Relaxed crystal structures

MgAl2GeN4 (I-42m), relaxed in HSE06:
{"group": "I-42m", "cell": {"a": 4.498, "c": 8.7}, "sites": [["Mg", "2a", 0, 0, 0], ["Al", "4d", 0, 0.5, 0.25], ["Ge", "2b", 0, 0, 0.5], ["N", "8i", 0.2314, 0.2314, 0.3688]]}

MgAl2GeN4 (Pmn21), relaxed in HSE06:
{"group": "Pmn2_1", "cell": {"a": 6.387, "b": 5.44, "c": 5.069}, "sites": [["Al", "4b", 0.2509, 0.3345, 0], ["Mg", "2a", 0, 0.8339, -0.0076], ["Ge", "2a", 0, 0.1761, 0.5017], ["N", "4b", 0.2311, 0.3414, 0.372], ["N", "2a", 0, 0.1973, 0.869], ["N", "2a", 0, 0.8431, 0.4097]]}

Y2AlTe (Cmcm), relaxed in HSE06:
{"group": "Cmcm", "cell": {"a": 4.413, "b": 23.336, "c": 4.209}, "sites": [["Y", "4c", 0, 0.0629, 0.25], ["Y", "4c", 0, 0.331, 0.25], ["Al", "4c", 0, 0.4634, 0.25], ["Te", "4c", 0, 0.1946, 0.25]]}

ZnAl2GeN4 (I-42m), relaxed in HSE06:
{"group": "I-42m", "cell": {"a": 4.462, "c": 8.717}, "sites": [["Zn", "2a", 0, 0, 0], ["Al", "4d", 0, 0.5, 0.25], ["Ge", "2b", 0, 0, 0.5], ["N", "8i", 0.2327, 0.2327, 0.3694]]}

MgAl10GeN12 (P-42m), relaxed in HSE06:
{"group": "P-42m", "cell": {"a": 4.404, "c": 13.105}, "sites": [["Mg", "1a", 0, 0, 0], ["Ge", "1d", 0.5, 0.5, 0], ["Al", "4m", 0, 0.5, 0.1699], ["Al", "2g", 0, 0, 0.3358], ["Al", "2h", 0.5, 0.5, 0.3342], ["Al", "2f", 0.5, 0, 0.5], ["N", "4n", 0.2653, 0.2653, 0.0885], ["N", "4n", 0.2467, 0.2467, 0.7475], ["N", "4n", 0.2506, 0.2506, 0.4175]]}

ZnAl2GeN4 (Pmn21), relaxed in HSE06:
{"group": "Pmn2_1", "cell": {"a": 6.321, "b": 5.404, "c": 5.089}, "sites": [["Al", "4b", 0.2505, 0.3332, 0], ["Zn", "2a", 0, 0.833, -0.0005], ["Ge", "2a", 0, 0.173, 0.5015], ["N", "4b", 0.2331, 0.3405, 0.371], ["N", "2a", 0, 0.1923, 0.8672], ["N", "2a", 0, 0.8415, 0.4046]]}
